Relaxed structures from a DFT study of these cases:
- SnO2 (I41/amd)
- anatase SnO2; stress-free

They can include metastable forms, forms that only their symmetry keeps from distorting, and reference structures, such as a clean host or a free molecule. Many lattices were held, and may come from another functional. Learned potentials proposed many of the starting structures, and made any amorphous part.

A crystal, started in the anatase structure (SnO2), relaxed in PBEsol with the lattice free:
{"group": "I4_1/amd", "origin": 2, "cell": {"a": 4.011, "c": 10.246}, "sites": [["O", "8e", 0, 0.25, 0.1721], ["Sn", "4b", 0, 0.25, 0.375]]}

A crystal, started in the anatase structure (SnO2), relaxed in r2SCAN+rVV10 with the lattice free:
{"group": "I4_1/amd", "origin": 2, "cell": {"a": 3.995, "c": 10.173}, "sites": [["O", "8e", 0, 0.25, 0.1709], ["Sn", "4b", 0, 0.25, 0.375]]}

A crystal, started in the anatase structure (SnO2), relaxed in LDA with the lattice free:
{"group": "I4_1/amd", "origin": 2, "cell": {"a": 3.973, "c": 10.185}, "sites": [["O", "8e", 0, 0.25, 0.172], ["Sn", "4b", 0, 0.25, 0.375]]}
